Relaxed surfaces of Rh3In6Te (Fmm2)

Miller indices refer to the conventional cell with roughly a = 13.3 Å, b = 13.3 Å, c = 9.4 Å. A slab's termination, or an adsorbate's site, needn't be the most stable one. Unless it was free, the lattice is the bulk crystal's, which may come from another functional.

A (100) slab (24 In, 12 Rh and 4 Te atoms), relaxed in RPBE:
40
Lattice="8.3016 0 0 -2.7366 7.8375 0 0 0 27.9474" pbc="T T F"
In 1.229 7.79 7.449
Te 4.648 6.39 8.23
Rh -0.954 6.492 8.318
Rh 6.29 0.993 8.351
In 0.834 1.248 8.351
In 4.357 2.832 8.989
In 1.169 4.862 8.985
Rh 1.898 2.67 10.517
Rh 3.628 5.076 10.506
In 6.476 5.114 10.548
In 7.335 2.336 10.568
In 2.705 7.705 10.63
In -0.231 7.766 10.652
In 4.09 2.787 12.245
In 1.284 4.798 12.24
Te 4.626 6.474 12.705
In 0.837 1.25 12.764
Rh 6.337 1.146 12.974
Rh -0.992 6.376 12.978
In 6.819 3.76 13.96
In 1.3 7.679 13.988
Rh 4.527 2.457 14.969
Rh 0.818 5.065 14.973
Te 1.843 2.555 15.242
In 3.619 5.169 15.183
In 6.803 0.879 15.708
In -1.429 6.706 15.703
In -0.077 3.786 17.318
In 5.288 3.847 17.296
Rh 0.846 1.157 17.441
In 3.694 1.195 17.4
In 1.816 6.255 17.379
Rh 4.68 6.589 17.43
In 6.688 0.943 18.963
In -1.162 6.751 18.958
Rh 4.565 2.573 19.63
Rh 0.771 4.912 19.596
In 3.616 5.167 19.596
Te 1.865 2.471 19.717
In 6.748 3.871 20.498

A (100) slab with O added as an adsorbate (24 In, 1 O, 12 Rh and 4 Te atoms), relaxed in RPBE with the first 33 atoms held:
41
Lattice="8.3016 0 0 -2.7366 7.8375 0 0 0 27.9474" pbc="T T F"
In 1.229 7.79 6.199
Te 4.648 6.39 6.98
Rh 6.29 0.993 7.101
In 0.834 1.248 7.101
Rh -0.954 6.492 7.068
In 4.357 2.832 7.739
In 1.169 4.862 7.735
In 7.335 2.336 9.318
Rh 1.898 2.67 9.267
Rh 3.628 5.076 9.256
In 6.476 5.114 9.298
In 2.705 7.705 9.38
In -0.231 7.766 9.402
In 4.09 2.787 10.995
In 1.284 4.798 10.99
In 0.837 1.25 11.514
Te 4.626 6.474 11.455
Rh 6.337 1.146 11.724
Rh -0.992 6.376 11.728
In 6.819 3.76 12.71
In 1.3 7.679 12.738
Rh 4.527 2.457 13.719
Rh 0.818 5.065 13.723
In 3.619 5.169 13.933
Te 1.843 2.555 13.992
In 6.803 0.879 14.458
In -1.429 6.706 14.453
In 5.288 3.847 16.046
In 3.694 1.195 16.15
In -0.077 3.786 16.068
In 1.816 6.255 16.129
Rh 0.846 1.157 16.191
Rh 4.68 6.589 16.18
In 6.712 0.971 17.689
In -1.227 6.658 17.866
Rh 0.951 4.815 18.321
Rh 4.566 2.527 18.382
In 3.799 5.247 18.45
Te 1.917 2.36 18.487
In 6.84 3.825 19.284
O 5.696 5.692 19.391

A (100) slab with O added as an adsorbate (24 In, 1 O, 12 Rh and 4 Te atoms), relaxed in RPBE with the first 33 atoms held:
41
Lattice="8.3016 0 0 -2.7366 7.8375 0 0 0 27.9474" pbc="T T F"
In 1.229 7.79 6.199
Te 4.648 6.39 6.98
Rh 6.29 0.993 7.101
In 0.834 1.248 7.101
Rh -0.954 6.492 7.068
In 4.357 2.832 7.739
In 1.169 4.862 7.735
In 7.335 2.336 9.318
Rh 1.898 2.67 9.267
Rh 3.628 5.076 9.256
In 6.476 5.114 9.298
In 2.705 7.705 9.38
In -0.231 7.766 9.402
In 4.09 2.787 10.995
In 1.284 4.798 10.99
In 0.837 1.25 11.514
Te 4.626 6.474 11.455
Rh 6.337 1.146 11.724
Rh -0.992 6.376 11.728
In 6.819 3.76 12.71
In 1.3 7.679 12.738
Rh 4.527 2.457 13.719
Rh 0.818 5.065 13.723
In 3.619 5.169 13.933
Te 1.843 2.555 13.992
In 6.803 0.879 14.458
In -1.429 6.706 14.453
In 5.288 3.847 16.046
In 3.694 1.195 16.15
In -0.077 3.786 16.068
In 1.816 6.255 16.129
Rh 0.846 1.157 16.191
Rh 4.68 6.589 16.18
In -1.121 6.713 17.663
In 6.915 0.849 17.765
Rh 0.816 4.923 18.345
Te 1.883 2.489 18.418
Rh 4.496 2.567 18.401
In 3.642 5.17 18.362
O 6.267 1.993 19.382
In -1.376 4.038 19.728

A (100) slab with O added as an adsorbate (24 In, 1 O, 12 Rh and 4 Te atoms), relaxed in RPBE with the first 33 atoms held:
41
Lattice="8.3016 0 0 -2.7366 7.8375 0 0 0 27.9474" pbc="T T F"
In 1.229 7.79 6.199
Te 4.648 6.39 6.98
Rh 6.29 0.993 7.101
In 0.834 1.248 7.101
Rh -0.954 6.492 7.068
In 4.357 2.832 7.739
In 1.169 4.862 7.735
In 7.335 2.336 9.318
Rh 1.898 2.67 9.267
Rh 3.628 5.076 9.256
In 6.476 5.114 9.298
In 2.705 7.705 9.38
In -0.231 7.766 9.402
In 4.09 2.787 10.995
In 1.284 4.798 10.99
In 0.837 1.25 11.514
Te 4.626 6.474 11.455
Rh 6.337 1.146 11.724
Rh -0.992 6.376 11.728
In 6.819 3.76 12.71
In 1.3 7.679 12.738
Rh 4.527 2.457 13.719
Rh 0.818 5.065 13.723
In 3.619 5.169 13.933
Te 1.843 2.555 13.992
In 6.803 0.879 14.458
In -1.429 6.706 14.453
In 5.288 3.847 16.046
In 3.694 1.195 16.15
In -0.077 3.786 16.068
In 1.816 6.255 16.129
Rh 0.846 1.157 16.191
Rh 4.68 6.589 16.18
In 6.736 0.909 17.852
In -1.285 6.812 17.907
Rh 0.75 4.901 18.348
Rh 4.539 2.584 18.361
In 3.569 5.164 18.431
Te 1.838 2.427 18.47
O 4.837 6.899 18.753
In 6.741 3.844 19.212

A (100) slab with CO added as an adsorbate (1 C, 24 In, 1 O, 12 Rh and 4 Te atoms), relaxed in RPBE with the first 33 atoms held:
42
Lattice="8.3016 0 0 -2.7366 7.8375 0 0 0 27.9474" pbc="T T F"
In 1.229 7.79 6.199
Te 4.648 6.39 6.98
Rh 6.29 0.993 7.101
In 0.834 1.248 7.101
Rh -0.954 6.492 7.068
In 4.357 2.832 7.739
In 1.169 4.862 7.735
In 7.335 2.336 9.318
Rh 1.898 2.67 9.267
Rh 3.628 5.076 9.256
In 6.476 5.114 9.298
In 2.705 7.705 9.38
In -0.231 7.766 9.402
In 4.09 2.787 10.995
In 1.284 4.798 10.99
In 0.837 1.25 11.514
Te 4.626 6.474 11.455
Rh 6.337 1.146 11.724
Rh -0.992 6.376 11.728
In 6.819 3.76 12.71
In 1.3 7.679 12.738
Rh 4.527 2.457 13.719
Rh 0.818 5.065 13.723
In 3.619 5.169 13.933
Te 1.843 2.555 13.992
In 6.803 0.879 14.458
In -1.429 6.706 14.453
In 5.288 3.847 16.046
In 3.694 1.195 16.15
In -0.077 3.786 16.068
In 1.816 6.255 16.129
Rh 0.846 1.157 16.191
Rh 4.68 6.589 16.18
In 6.676 0.966 17.681
In -1.197 6.733 17.654
Te 1.847 2.502 18.434
Rh 4.557 2.594 18.367
In 3.64 5.192 18.373
Rh 0.786 5.09 18.583
In 6.727 3.887 19.245
C 1.14 6.04 20.163
O 1.294 6.633 21.156

A (011) slab (48 In, 24 Rh and 8 Te atoms), relaxed in RPBE with the first 40 atoms held:
80
Lattice="13.6074 0 0 0 16.6031 0 0 0 22.209" pbc="T T F"
In 6.804 3.719 9.632
In 6.804 12.021 9.632
Rh 2.412 6.56 9.775
Rh 11.195 6.56 9.775
Rh 2.412 14.861 9.775
Rh 11.195 14.861 9.775
Te 2.133 0.949 9.908
Te 11.474 0.949 9.908
Te 2.133 9.25 9.908
Te 11.474 9.25 9.908
Rh 6.804 0.892 9.988
Rh 6.804 9.193 9.988
In 5.149 6.966 10.121
In 8.458 6.966 10.121
In 5.149 15.268 10.121
In 8.458 15.268 10.121
In 3.402 4.261 11.089
In 10.206 4.261 11.089
In 0 5.814 11.12
In 3.402 12.562 11.089
In 10.206 12.562 11.089
In 0 14.116 11.12
In 0 2.92 11.22
In 0 11.221 11.22
In 5.149 1.5 12.134
In 8.458 1.5 12.134
In 5.149 9.801 12.134
In 8.458 9.801 12.134
Rh 2.412 1.961 12.404
Rh 11.195 1.961 12.404
In 6.804 4.579 12.398
Rh 6.804 7.457 12.434
Rh 2.412 10.262 12.404
Rh 11.195 10.262 12.404
In 6.804 12.881 12.398
Rh 6.804 15.758 12.434
In 2.192 7.426 12.477
In 11.415 7.426 12.477
In 2.192 15.727 12.477
In 11.415 15.727 12.477
In 6.735 5.58 7.346
In 9.811 7.248 7.292
In 6.801 13.886 7.346
In 3.743 15.574 7.271
In 9.847 15.557 7.278
In 4.731 1.94 8.346
In 1.743 4.14 8.257
In 11.846 4.105 8.27
In 0.014 7.334 8.319
In 8.876 10.238 8.341
In 1.736 12.432 8.263
In 11.847 12.404 8.26
In -0.001 15.647 8.316
In 8.877 1.936 8.351
In 4.707 10.294 8.522
Rh 9.174 4.758 8.575
Rh 4.414 13.08 8.568
Rh 9.179 13.061 8.57
Rh -0.001 2.051 8.701
Rh 4.422 4.731 8.65
Rh 0.004 10.364 8.705
Rh 9.174 3.797 13.534
Rh 4.438 12.111 13.539
Rh 9.167 12.099 13.531
Rh 4.432 3.776 13.589
In 13.602 9.287 13.643
In 13.561 0.966 13.668
Te 8.858 6.447 13.846
Rh 13.603 6.416 13.751
Rh 0 14.685 13.76
Te 8.864 14.743 13.839
Te 4.765 6.437 13.882
Te 4.748 14.766 13.854
In 11.899 4.223 13.997
In 1.686 4.305 13.969
In 1.703 12.513 14.004
In 11.896 12.514 14.007
In 6.809 11.228 14.917
In 6.921 2.949 14.955
In 3.489 1.589 15.057

A (011) slab (48 In, 24 Rh and 8 Te atoms), relaxed in RPBE with the first 45 atoms held:
80
Lattice="13.6074 0 0 0 16.6031 0 0 0 22.209" pbc="T T F"
In 9.811 7.248 6.042
In 3.743 15.574 6.021
In 9.847 15.557 6.028
In 6.735 5.58 6.096
In 6.801 13.886 6.096
In 1.743 4.14 7.007
In 11.846 4.105 7.02
In 1.736 12.432 7.013
In 11.847 12.404 7.01
In 4.731 1.94 7.096
In 8.877 1.936 7.101
In 0.014 7.334 7.069
In 8.876 10.238 7.091
In -0.001 15.647 7.066
Rh 9.174 4.758 7.325
In 4.707 10.294 7.272
Rh 4.414 13.08 7.318
Rh 9.179 13.061 7.32
Rh 4.422 4.731 7.4
Rh -0.001 2.051 7.451
Rh 0.004 10.364 7.455
In 6.804 3.719 8.382
In 6.804 12.021 8.382
Rh 2.412 6.56 8.525
Rh 11.195 6.56 8.525
Rh 2.412 14.861 8.525
Rh 11.195 14.861 8.525
Te 2.133 0.949 8.658
Rh 6.804 0.892 8.738
Te 11.474 0.949 8.658
Rh 6.804 9.193 8.738
Te 2.133 9.25 8.658
Te 11.474 9.25 8.658
In 5.149 6.966 8.871
In 8.458 6.966 8.871
In 5.149 15.268 8.871
In 8.458 15.268 8.871
In 3.402 4.261 9.839
In 10.206 4.261 9.839
In 3.402 12.562 9.839
In 10.206 12.562 9.839
In 0 5.814 9.87
In 0 14.116 9.87
In 0 2.92 9.97
In 0 11.221 9.97
In 5.14 1.522 10.822
In 8.535 1.461 10.978
In 5.102 9.781 10.997
In 8.522 9.77 10.988
Rh 11.256 2.001 11.117
In 6.823 4.743 11.085
Rh 6.82 7.54 11.11
Rh 2.367 10.3 11.106
Rh 11.251 10.302 11.118
In 6.804 13.054 11.062
Rh 6.805 15.838 11.115
Rh 2.369 1.986 11.177
In 2.381 7.427 11.334
In 11.239 7.42 11.335
In 2.333 15.69 11.306
In 11.239 15.716 11.33
In 13.573 0.897 12.316
Rh 4.459 3.817 12.311
Rh 9.169 3.846 12.277
In 0.001 9.223 12.293
Rh 4.452 12.173 12.283
Rh 9.149 12.158 12.271
Rh 0.003 6.444 12.463
Rh 13.597 14.698 12.478
In 1.69 4.333 12.693
In 11.904 4.251 12.722
Te 4.856 6.474 12.732
Te 8.779 6.483 12.728
In 1.702 12.531 12.73
In 11.888 12.536 12.736
Te 4.825 14.819 12.703
Te 8.773 14.788 12.724
In 6.894 3.005 13.607
In 6.806 11.354 13.593
In 3.51 1.652 13.79

A (011) slab (48 In, 24 Rh and 8 Te atoms), relaxed in RPBE with the first 43 atoms held:
80
Lattice="13.6074 0 0 0 16.6031 0 0 0 22.209" pbc="T T F"
In 3.489 1.589 5.902
In 6.921 2.949 6.004
In 6.809 11.228 6.042
In 11.899 4.223 6.962
In 1.686 4.305 6.99
In 1.703 12.513 6.955
In 11.896 12.514 6.952
Te 4.765 6.437 7.077
Te 8.858 6.447 7.113
Te 8.864 14.743 7.12
Te 4.748 14.766 7.105
Rh 13.603 6.416 7.208
Rh 0 14.685 7.199
In 13.561 0.966 7.291
In 13.602 9.287 7.316
Rh 4.432 3.776 7.37
Rh 9.174 3.797 7.425
Rh 4.438 12.111 7.42
Rh 9.167 12.099 7.428
In 2.192 7.426 8.482
In 11.415 7.426 8.482
Rh 6.804 7.457 8.525
In 2.192 15.727 8.482
In 11.415 15.727 8.482
Rh 6.804 15.758 8.525
Rh 2.412 1.961 8.555
Rh 11.195 1.961 8.555
In 6.804 4.579 8.561
Rh 2.412 10.262 8.555
Rh 11.195 10.262 8.555
In 6.804 12.881 8.561
In 5.149 1.5 8.825
In 8.458 1.5 8.825
In 5.149 9.801 8.825
In 8.458 9.801 8.825
In 0 2.92 9.739
In 0 11.221 9.739
In 0 5.814 9.839
In 0 14.116 9.839
In 3.402 4.261 9.87
In 10.206 4.261 9.87
In 3.402 12.562 9.87
In 10.206 12.562 9.87
In 8.427 6.914 10.702
In 5.139 15.259 10.727
In 8.47 15.256 10.732
Rh 6.794 0.826 10.997
In 5.066 7.021 11.02
Rh 6.793 9.132 10.983
Te 2.168 0.923 11.105
Te 11.414 0.915 11.074
Te 2.179 9.164 11.111
Te 11.438 9.211 11.09
In 6.77 3.565 11.227
Rh 2.345 6.45 11.188
Rh 11.227 6.5 11.218
In 6.9 11.925 11.224
Rh 2.36 14.818 11.202
Rh 11.245 14.809 11.215
Rh 13.582 2.011 12.248
Rh 0.017 10.322 12.242
Rh 4.419 4.645 12.325
Rh 4.447 13.062 12.343
Rh 9.134 4.716 12.351
Rh 9.196 13.037 12.373
In 4.756 10.31 12.454
In 13.605 15.632 12.64
In 4.746 1.878 12.693
In 8.847 1.904 12.652
In 1.731 4.074 12.713
In 11.817 4.055 12.687
In 13.604 7.286 12.656
In 8.874 10.197 12.67
In 1.761 12.38 12.678
In 11.864 12.359 12.687
In 6.813 13.834 13.514
In 6.738 5.417 13.561
In 9.707 7.206 13.587
In 3.804 15.518 13.639
In 9.794 15.536 13.634

A (011) slab with O added as an adsorbate (48 In, 1 O, 24 Rh and 8 Te atoms), relaxed in RPBE with the first 43 atoms held:
81
Lattice="13.6074 0 0 0 16.6031 0 0 0 22.209" pbc="T T F"
In 3.489 1.589 5.902
In 6.921 2.949 6.004
In 6.809 11.228 6.042
In 11.899 4.223 6.962
In 1.686 4.305 6.99
In 1.703 12.513 6.955
In 11.896 12.514 6.952
Te 4.765 6.437 7.077
Te 8.858 6.447 7.113
Te 8.864 14.743 7.12
Te 4.748 14.766 7.105
Rh 13.603 6.416 7.208
Rh 0 14.685 7.199
In 13.561 0.966 7.291
In 13.602 9.287 7.316
Rh 4.432 3.776 7.37
Rh 9.174 3.797 7.425
Rh 4.438 12.111 7.42
Rh 9.167 12.099 7.428
In 2.192 7.426 8.482
In 11.415 7.426 8.482
Rh 6.804 7.457 8.525
In 2.192 15.727 8.482
In 11.415 15.727 8.482
Rh 6.804 15.758 8.525
Rh 2.412 1.961 8.555
Rh 11.195 1.961 8.555
In 6.804 4.579 8.561
Rh 2.412 10.262 8.555
Rh 11.195 10.262 8.555
In 6.804 12.881 8.561
In 5.149 1.5 8.825
In 8.458 1.5 8.825
In 5.149 9.801 8.825
In 8.458 9.801 8.825
In 0 2.92 9.739
In 0 11.221 9.739
In 0 5.814 9.839
In 0 14.116 9.839
In 3.402 4.261 9.87
In 10.206 4.261 9.87
In 3.402 12.562 9.87
In 10.206 12.562 9.87
In 8.426 6.903 10.703
In 5.145 15.249 10.739
In 8.46 15.252 10.75
Rh 6.791 0.822 10.995
In 5.081 7.019 11.045
Rh 6.786 9.15 10.962
Te 2.163 0.908 11.108
Te 11.416 0.896 11.078
Te 2.186 9.164 11.1
Te 11.404 9.218 11.078
In 6.778 3.566 11.196
Rh 2.347 6.447 11.188
Rh 11.222 6.493 11.233
In 6.906 11.91 11.224
Rh 2.357 14.804 11.197
Rh 11.244 14.788 11.211
Rh 0.011 10.307 12.234
Rh 13.588 2.006 12.25
Rh 4.418 4.636 12.326
Rh 4.439 13.05 12.345
Rh 9.124 4.699 12.39
Rh 9.201 13.028 12.375
In 4.765 10.299 12.479
In 8.827 1.882 12.628
In 13.604 7.333 12.648
In 13.604 15.608 12.647
In 4.741 1.879 12.668
In 11.791 3.998 12.698
In 1.717 4.081 12.706
In 11.869 12.342 12.703
In 1.755 12.363 12.681
In 8.857 10.261 12.844
In 6.807 13.782 13.535
In 9.795 6.982 13.609
In 6.727 5.239 13.666
In 3.785 15.507 13.653
In 9.821 15.507 13.661
O 9.303 8.838 14.277

A (011) slab with O added as an adsorbate (48 In, 1 O, 24 Rh and 8 Te atoms), relaxed in RPBE with the first 45 atoms held:
81
Lattice="13.6074 0 0 0 16.6031 0 0 0 22.209" pbc="T T F"
In 9.811 7.248 6.042
In 3.743 15.574 6.021
In 9.847 15.557 6.028
In 6.735 5.58 6.096
In 6.801 13.886 6.096
In 1.743 4.14 7.007
In 11.846 4.105 7.02
In 1.736 12.432 7.013
In 11.847 12.404 7.01
In 4.731 1.94 7.096
In 8.877 1.936 7.101
In 0.014 7.334 7.069
In 8.876 10.238 7.091
In -0.001 15.647 7.066
Rh 9.174 4.758 7.325
In 4.707 10.294 7.272
Rh 4.414 13.08 7.318
Rh 9.179 13.061 7.32
Rh 4.422 4.731 7.4
Rh -0.001 2.051 7.451
Rh 0.004 10.364 7.455
In 6.804 3.719 8.382
In 6.804 12.021 8.382
Rh 2.412 6.56 8.525
Rh 11.195 6.56 8.525
Rh 2.412 14.861 8.525
Rh 11.195 14.861 8.525
Te 2.133 0.949 8.658
Rh 6.804 0.892 8.738
Te 11.474 0.949 8.658
Rh 6.804 9.193 8.738
Te 2.133 9.25 8.658
Te 11.474 9.25 8.658
In 5.149 6.966 8.871
In 8.458 6.966 8.871
In 5.149 15.268 8.871
In 8.458 15.268 8.871
In 3.402 4.261 9.839
In 10.206 4.261 9.839
In 3.402 12.562 9.839
In 10.206 12.562 9.839
In 0 5.814 9.87
In 0 14.116 9.87
In 0 2.92 9.97
In 0 11.221 9.97
In 5.143 1.529 10.849
In 8.53 1.476 10.977
In 5.104 9.797 10.989
In 8.521 9.778 10.979
Rh 2.396 1.966 11.101
Rh 11.262 2.005 11.128
In 6.834 4.76 11.064
Rh 6.818 7.552 11.112
Rh 2.364 10.318 11.112
Rh 11.25 10.311 11.121
In 6.791 13.079 11.057
Rh 6.804 15.85 11.105
In 2.377 7.432 11.32
In 11.248 7.424 11.338
In 2.299 15.71 11.324
In 11.197 15.687 11.332
Rh 4.484 3.831 12.314
Rh 9.165 3.881 12.277
In 13.604 9.224 12.31
Rh 4.45 12.196 12.28
Rh 9.131 12.177 12.262
In 13.504 0.892 12.407
Rh 0.004 6.432 12.458
Rh 13.582 14.703 12.473
In 11.891 4.264 12.72
Te 4.861 6.489 12.729
Te 8.782 6.528 12.732
In 11.871 12.544 12.736
In 1.705 12.55 12.726
Te 4.815 14.847 12.709
In 1.744 4.368 12.811
Te 8.735 14.798 12.766
O 1.468 2.159 13.278
In 6.793 11.398 13.625
In 6.926 3.183 13.704
In 3.581 1.741 13.972

A (011) slab with O added as an adsorbate (48 In, 1 O, 24 Rh and 8 Te atoms), relaxed in RPBE with the first 43 atoms held:
81
Lattice="13.6074 0 0 0 16.6031 0 0 0 22.209" pbc="T T F"
In 3.489 1.589 5.902
In 6.921 2.949 6.004
In 6.809 11.228 6.042
In 11.899 4.223 6.962
In 1.686 4.305 6.99
In 1.703 12.513 6.955
In 11.896 12.514 6.952
Te 4.765 6.437 7.077
Te 8.858 6.447 7.113
Te 8.864 14.743 7.12
Te 4.748 14.766 7.105
Rh 13.603 6.416 7.208
Rh 0 14.685 7.199
In 13.561 0.966 7.291
In 13.602 9.287 7.316
Rh 4.432 3.776 7.37
Rh 9.174 3.797 7.425
Rh 4.438 12.111 7.42
Rh 9.167 12.099 7.428
In 2.192 7.426 8.482
In 11.415 7.426 8.482
Rh 6.804 7.457 8.525
In 2.192 15.727 8.482
In 11.415 15.727 8.482
Rh 6.804 15.758 8.525
Rh 2.412 1.961 8.555
Rh 11.195 1.961 8.555
In 6.804 4.579 8.561
Rh 2.412 10.262 8.555
Rh 11.195 10.262 8.555
In 6.804 12.881 8.561
In 5.149 1.5 8.825
In 8.458 1.5 8.825
In 5.149 9.801 8.825
In 8.458 9.801 8.825
In 0 2.92 9.739
In 0 11.221 9.739
In 0 5.814 9.839
In 0 14.116 9.839
In 3.402 4.261 9.87
In 10.206 4.261 9.87
In 3.402 12.562 9.87
In 10.206 12.562 9.87
In 8.429 6.916 10.725
In 8.444 15.23 10.758
In 5.104 15.264 10.759
Rh 6.784 0.82 10.985
Te 11.349 0.929 11.036
In 5.071 7.003 11.012
Rh 6.795 9.123 10.984
Te 2.13 0.875 11.114
Te 2.162 9.135 11.094
Te 11.458 9.197 11.092
Rh 2.397 14.788 11.129
In 6.78 3.569 11.217
Rh 2.34 6.428 11.194
Rh 11.237 6.483 11.22
In 6.922 11.898 11.198
Rh 11.269 14.795 11.256
Rh 13.548 1.948 12.241
Rh 0.019 10.339 12.249
Rh 4.404 4.633 12.324
Rh 4.488 13.012 12.331
Rh 9.135 4.701 12.36
Rh 9.189 13.016 12.381
In 4.757 10.279 12.466
In 4.724 1.858 12.625
In 8.817 1.882 12.67
In 1.711 4.023 12.724
In 11.817 4.026 12.693
In 0.002 7.262 12.679
In 8.891 10.163 12.655
In 11.864 12.35 12.672
In 1.785 12.371 12.836
In 13.457 15.678 12.76
O 1.549 14.516 13.484
In 6.729 5.377 13.581
In 9.751 7.177 13.61
In 6.817 13.685 13.584
In 9.809 15.542 13.652
In 3.643 15.275 13.835

A (011) slab with CO added as an adsorbate (1 C, 48 In, 1 O, 24 Rh and 8 Te atoms), relaxed in RPBE with the first 45 atoms held:
82
Lattice="13.6074 0 0 0 16.6031 0 0 0 22.209" pbc="T T F"
In 9.811 7.248 6.042
In 3.743 15.574 6.021
In 9.847 15.557 6.028
In 6.735 5.58 6.096
In 6.801 13.886 6.096
In 1.743 4.14 7.007
In 11.846 4.105 7.02
In 1.736 12.432 7.013
In 11.847 12.404 7.01
In 4.731 1.94 7.096
In 8.877 1.936 7.101
In 0.014 7.334 7.069
In 8.876 10.238 7.091
In -0.001 15.647 7.066
Rh 9.174 4.758 7.325
In 4.707 10.294 7.272
Rh 4.414 13.08 7.318
Rh 9.179 13.061 7.32
Rh 4.422 4.731 7.4
Rh -0.001 2.051 7.451
Rh 0.004 10.364 7.455
In 6.804 3.719 8.382
In 6.804 12.021 8.382
Rh 2.412 6.56 8.525
Rh 11.195 6.56 8.525
Rh 2.412 14.861 8.525
Rh 11.195 14.861 8.525
Te 2.133 0.949 8.658
Rh 6.804 0.892 8.738
Te 11.474 0.949 8.658
Rh 6.804 9.193 8.738
Te 2.133 9.25 8.658
Te 11.474 9.25 8.658
In 5.149 6.966 8.871
In 8.458 6.966 8.871
In 5.149 15.268 8.871
In 8.458 15.268 8.871
In 3.402 4.261 9.839
In 10.206 4.261 9.839
In 3.402 12.562 9.839
In 10.206 12.562 9.839
In 0 5.814 9.87
In 0 14.116 9.87
In 0 2.92 9.97
In 0 11.221 9.97
In 5.14 1.527 10.819
In 8.53 1.468 10.974
In 5.106 9.785 10.993
In 8.52 9.77 10.989
Rh 11.26 1.995 11.116
In 6.815 4.751 11.085
Rh 6.819 7.541 11.107
Rh 2.364 10.304 11.112
Rh 11.254 10.304 11.124
In 6.803 13.074 11.061
Rh 6.805 15.847 11.113
Rh 2.358 1.974 11.184
In 2.378 7.425 11.336
In 11.243 7.418 11.335
In 2.324 15.669 11.299
In 11.249 15.686 11.321
In 13.57 0.889 12.301
Rh 4.459 3.82 12.315
Rh 9.169 3.851 12.274
In 0.001 9.219 12.31
Rh 4.459 12.189 12.28
Rh 9.143 12.17 12.267
Rh 0 6.439 12.467
In 11.898 4.25 12.733
In 1.698 4.336 12.709
Te 4.859 6.48 12.744
Te 8.778 6.492 12.73
In 1.723 12.533 12.726
In 11.872 12.532 12.727
Rh 13.595 14.714 12.697
Te 4.82 14.833 12.709
Te 8.778 14.801 12.728
In 6.901 3.041 13.643
In 6.806 11.369 13.621
In 3.521 1.64 13.782
C 13.599 15.02 14.549
O 13.589 15.176 15.705

A (011) slab with CO added as an adsorbate (1 C, 48 In, 1 O, 24 Rh and 8 Te atoms), relaxed in RPBE with the first 43 atoms held:
82
Lattice="13.6074 0 0 0 16.6031 0 0 0 22.209" pbc="T T F"
In 3.489 1.589 5.902
In 6.921 2.949 6.004
In 6.809 11.228 6.042
In 11.899 4.223 6.962
In 1.686 4.305 6.99
In 1.703 12.513 6.955
In 11.896 12.514 6.952
Te 4.765 6.437 7.077
Te 8.858 6.447 7.113
Te 8.864 14.743 7.12
Te 4.748 14.766 7.105
Rh 13.603 6.416 7.208
Rh 0 14.685 7.199
In 13.561 0.966 7.291
In 13.602 9.287 7.316
Rh 4.432 3.776 7.37
Rh 9.174 3.797 7.425
Rh 4.438 12.111 7.42
Rh 9.167 12.099 7.428
In 2.192 7.426 8.482
In 11.415 7.426 8.482
Rh 6.804 7.457 8.525
In 2.192 15.727 8.482
In 11.415 15.727 8.482
Rh 6.804 15.758 8.525
Rh 2.412 1.961 8.555
Rh 11.195 1.961 8.555
In 6.804 4.579 8.561
Rh 2.412 10.262 8.555
Rh 11.195 10.262 8.555
In 6.804 12.881 8.561
In 5.149 1.5 8.825
In 8.458 1.5 8.825
In 5.149 9.801 8.825
In 8.458 9.801 8.825
In 0 2.92 9.739
In 0 11.221 9.739
In 0 5.814 9.839
In 0 14.116 9.839
In 3.402 4.261 9.87
In 10.206 4.261 9.87
In 3.402 12.562 9.87
In 10.206 12.562 9.87
In 8.505 6.961 10.644
In 5.163 15.239 10.742
In 5.036 7.017 10.841
In 8.455 15.246 10.752
Rh 6.804 0.845 10.978
Rh 6.802 9.115 11.013
Te 2.137 0.918 11.108
Te 11.412 0.895 11.076
Te 2.19 9.153 11.11
Te 11.443 9.216 11.081
Rh 2.364 6.435 11.163
Rh 11.241 6.501 11.199
In 6.908 11.916 11.204
Rh 2.364 14.82 11.196
Rh 11.24 14.791 11.211
In 6.783 3.591 11.294
Rh 0.023 10.305 12.246
Rh 13.555 2.017 12.253
Rh 9.137 4.743 12.323
Rh 4.446 13.042 12.35
Rh 9.199 13.029 12.387
In 4.768 10.299 12.46
In 4.733 1.715 12.572
In 8.869 1.9 12.64
Rh 4.355 4.615 12.567
In 13.598 15.603 12.648
In 11.78 4.043 12.721
In 1.574 4.159 12.657
In 13.604 7.306 12.672
In 8.871 10.193 12.686
In 1.763 12.37 12.683
In 11.875 12.353 12.691
In 6.801 5.899 13.299
In 9.827 7.243 13.601
In 6.812 13.707 13.572
In 9.804 15.532 13.647
In 3.767 15.447 13.676
C 4.384 4.254 14.388
O 4.362 4.063 15.543

A (101) slab (24 In, 12 Rh and 4 Te atoms), relaxed in RPBE with the first 16 atoms held:
40
Lattice="8.33 0 0 0 13.5377 0 0 0 21.2757" pbc="T T F"
Rh 3.696 4.498 9.705
Rh 3.696 9.039 9.705
In 0.918 0 9.826
In 6.544 4.402 9.854
In 6.544 9.135 9.854
Rh 6.446 0 9.993
In 4.288 1.739 10.18
In 4.288 11.799 10.18
In 1.502 3.384 11.095
Te 8.245 6.769 11.143
In 1.502 10.153 11.095
In 2.894 6.769 11.222
In 6.99 1.739 12.089
In 6.99 11.799 12.089
In 4.784 4.669 12.345
In 4.784 8.868 12.345
Te 2.345 0 7.086
In 4.419 3.156 7.249
In 4.419 10.382 7.249
In 5.366 0 7.389
In 1.259 4.976 8.245
In 1.259 8.562 8.245
In 7.632 2.099 8.323
In 7.632 11.438 8.323
Rh 2.074 2.245 8.582
Te 4.778 6.769 8.578
Rh 2.074 11.293 8.582
Rh 7.515 6.769 8.665
Rh 4.634 0 12.292
Rh 7.635 4.517 12.391
Rh 7.635 9.02 12.391
Te 1.83 0 12.729
Rh 0.986 2.412 13.463
Rh 0.986 11.125 13.463
In 3.761 2.145 13.79
Rh 3.701 6.769 13.777
In 3.761 11.393 13.79
In 6.57 6.769 13.863
In 1.606 5.026 14.051
In 1.606 8.511 14.051
